Relaxed structures: Nb(110) on Ca-ended CaZrO3(010) (orthorhombic perovskite structure)

The metal film is strained to fit the substrate, and the learned potential PET-MAD placed it. DFT then relaxed the substrate's upper half and the film's two nearest planes, with the rest of the film rigid.

The interface (16 Ca, 32 Nb, 48 O and 16 Zr atoms), relaxed in r2SCAN+rVV10:
112
Lattice="0 5.7553 0 -11.1295 0 0 0 0 34.9133" pbc="T T F"
O -9.42 1.121 5.5
O -3.855 1.121 5.5
O -10.056 3.999 5.5
O -4.492 3.999 5.5
Zr -11.001 0.012 5.963
Zr -5.436 0.012 5.963
Zr -8.476 2.889 5.963
Zr -2.911 2.889 5.963
O -6.766 1.574 6.319
O -1.201 1.574 6.319
O -7.146 4.452 6.319
O -1.581 4.452 6.319
Ca -8.19 0.254 7.749
Ca -2.625 0.254 7.749
Ca -5.721 3.131 7.749
Ca -0.157 3.131 7.749
O -8.982 2.656 7.872
O -3.417 2.656 7.872
O -10.495 5.534 7.872
O -4.93 5.534 7.872
O -6.682 1.706 9.384
O -1.117 1.706 9.384
O -7.23 4.584 9.385
O -1.665 4.584 9.385
Zr -8.345 2.863 9.888
Zr -2.78 2.863 9.888
Zr -5.567 5.741 9.888
Zr -0.002 5.741 9.888
O -9.476 1.181 10.365
O -3.911 1.181 10.365
O -10.001 4.059 10.365
O -4.437 4.059 10.365
O -6.17 0.242 11.867
O -0.605 0.242 11.867
Ca -11.053 2.578 11.867
Ca -5.488 2.578 11.867
O -7.742 3.12 11.867
O -2.177 3.12 11.867
Ca -8.423 5.455 11.867
Ca -2.859 5.455 11.867
O -9.437 1.135 13.423
O -3.87 1.138 13.428
O -10.04 4.013 13.437
O -4.472 4.014 13.424
Zr -0.003 0 13.861
Zr -8.337 2.867 13.87
Zr -2.777 2.873 13.86
Zr -5.569 5.75 13.871
O -6.655 1.722 14.342
O -1.088 1.729 14.336
O -1.69 4.604 14.348
O -7.248 4.595 14.351
Ca -0.06 3.194 15.848
Ca -8.296 0.27 15.895
Ca -2.708 0.301 15.879
O -8.938 2.638 15.867
O -3.345 2.641 15.868
Ca -5.611 3.17 15.875
O -10.568 5.521 15.868
O -4.963 5.516 15.865
O -6.591 1.754 17.478
O -1.035 1.812 17.502
O -7.264 4.6 17.518
O -1.69 4.669 17.562
Zr -11.068 0.05 17.881
Zr -8.355 2.821 17.872
Zr -2.823 2.893 17.875
Zr -5.533 5.727 17.878
O -9.294 1.017 18.129
O -4.544 3.947 18.187
O -3.823 1.113 18.264
O -10.013 4.034 18.29
Ca -5.606 2.535 19.688
Ca -0.133 2.754 19.661
Ca -8.317 5.358 19.71
Ca -2.627 5.553 19.71
O -6 0.125 19.912
O -0.347 0.437 19.927
O -7.948 2.817 19.931
O -2.402 3.171 19.916
Nb -8.279 2.386 21.95
Nb -0.071 0.688 22.031
Nb -2.683 3.115 21.99
Nb -5.685 5.681 21.959
Nb -11.086 3.696 22.636
Nb -2.904 0.274 22.669
Nb -5.463 2.775 22.674
Nb -8.379 5.116 22.7
Nb -6.97 0.885 24.616
Nb -1.387 2.125 24.613
Nb -4.177 4.381 24.638
Nb -9.805 0.058 24.705
Nb -4.182 1.503 24.697
Nb -9.707 2.922 24.671
Nb -6.975 3.736 24.706
Nb -1.393 5.017 24.693
Nb -2.794 0.419 26.965
Nb -0.011 1.139 26.965
Nb -8.358 1.858 26.965
Nb -5.576 2.578 26.965
Nb -2.794 3.297 26.965
Nb -0.011 4.016 26.965
Nb -8.358 4.736 26.965
Nb -5.576 5.455 26.965
Nb -9.75 0.06 29.296
Nb -6.967 0.779 29.296
Nb -4.185 1.498 29.296
Nb -1.403 2.218 29.296
Nb -9.75 2.937 29.296
Nb -6.967 3.657 29.296
Nb -4.185 4.376 29.296
Nb -1.403 5.096 29.296

The substrate's slab alone (16 Ca, 48 O and 16 Zr atoms), relaxed in r2SCAN+rVV10:
80
Lattice="0 5.7553 0 -11.1295 0 0 0 0 34.9133" pbc="T T F"
O -9.42 1.121 5.5
O -3.855 1.121 5.5
O -10.056 3.999 5.5
O -4.492 3.999 5.5
Zr -11.001 0.012 5.963
Zr -5.436 0.012 5.963
Zr -8.476 2.889 5.963
Zr -2.911 2.889 5.963
O -6.766 1.574 6.319
O -1.201 1.574 6.319
O -7.146 4.452 6.319
O -1.581 4.452 6.319
Ca -8.19 0.254 7.749
Ca -2.625 0.254 7.749
Ca -5.721 3.131 7.749
Ca -0.157 3.131 7.749
O -8.982 2.656 7.872
O -3.417 2.656 7.872
O -10.495 5.534 7.872
O -4.93 5.534 7.872
O -6.682 1.706 9.384
O -1.117 1.706 9.384
O -7.23 4.584 9.385
O -1.665 4.584 9.385
Zr -8.345 2.863 9.888
Zr -2.78 2.863 9.888
Zr -5.567 5.741 9.888
Zr -0.002 5.741 9.888
O -9.476 1.181 10.365
O -3.911 1.181 10.365
O -10.001 4.059 10.365
O -4.437 4.059 10.365
O -6.17 0.242 11.867
O -0.605 0.242 11.867
Ca -11.053 2.578 11.867
Ca -5.488 2.578 11.867
O -7.742 3.12 11.867
O -2.177 3.12 11.867
Ca -8.423 5.455 11.867
Ca -2.859 5.455 11.867
O -9.443 1.149 13.403
O -3.878 1.149 13.403
O -10.034 4.026 13.403
O -4.469 4.026 13.403
Zr -11.126 0.002 13.873
Zr -5.561 0.002 13.873
Zr -8.351 2.88 13.874
Zr -2.786 2.88 13.874
O -6.661 1.727 14.332
O -1.097 1.727 14.332
O -7.251 4.605 14.332
O -1.686 4.605 14.332
Ca -8.279 0.304 15.855
Ca -2.714 0.304 15.855
O -8.947 2.634 15.861
O -3.382 2.634 15.861
Ca -5.633 3.182 15.856
Ca -0.068 3.182 15.856
O -10.53 5.512 15.861
O -4.966 5.512 15.861
O -6.604 1.801 17.469
O -1.04 1.801 17.469
O -7.308 4.679 17.47
O -1.744 4.679 17.47
Zr -8.366 2.861 17.902
Zr -2.801 2.861 17.902
Zr -11.111 5.738 17.902
Zr -5.546 5.738 17.902
O -9.388 1.105 18.322
O -3.823 1.105 18.322
O -10.09 3.982 18.322
O -4.525 3.982 18.322
Ca -5.7 2.521 19.669
Ca -0.135 2.521 19.669
Ca -8.213 5.399 19.669
Ca -2.648 5.399 19.669
O -6.106 0.296 19.832
O -0.542 0.296 19.832
O -7.806 3.173 19.832
O -2.242 3.173 19.832

The strained film alone (32 Nb atoms), relaxed in r2SCAN+rVV10:
32
Lattice="0 5.7553 0 -11.1295 0 0 0 0 34.9133" pbc="T T F"
Nb -3.451 0.608 22.269
Nb -0.668 1.327 22.269
Nb -9.016 2.047 22.269
Nb -6.233 2.766 22.269
Nb -3.451 3.486 22.269
Nb -0.668 4.205 22.269
Nb -9.016 4.925 22.269
Nb -6.233 5.644 22.269
Nb -10.406 0.249 24.439
Nb -7.624 0.969 24.439
Nb -4.842 1.688 24.439
Nb -2.059 2.407 24.439
Nb -10.406 3.127 24.439
Nb -7.624 3.846 24.439
Nb -4.842 4.566 24.439
Nb -2.059 5.285 24.439
Nb -3.451 0.611 26.753
Nb -0.669 1.33 26.753
Nb -9.016 2.05 26.753
Nb -6.233 2.769 26.753
Nb -3.451 3.488 26.753
Nb -0.669 4.208 26.753
Nb -9.016 4.927 26.753
Nb -6.233 5.647 26.753
Nb -10.407 0.251 29.083
Nb -7.625 0.97 29.083
Nb -4.842 1.69 29.083
Nb -2.06 2.409 29.083
Nb -10.407 3.129 29.083
Nb -7.625 3.848 29.083
Nb -4.842 4.567 29.083
Nb -2.06 5.287 29.083
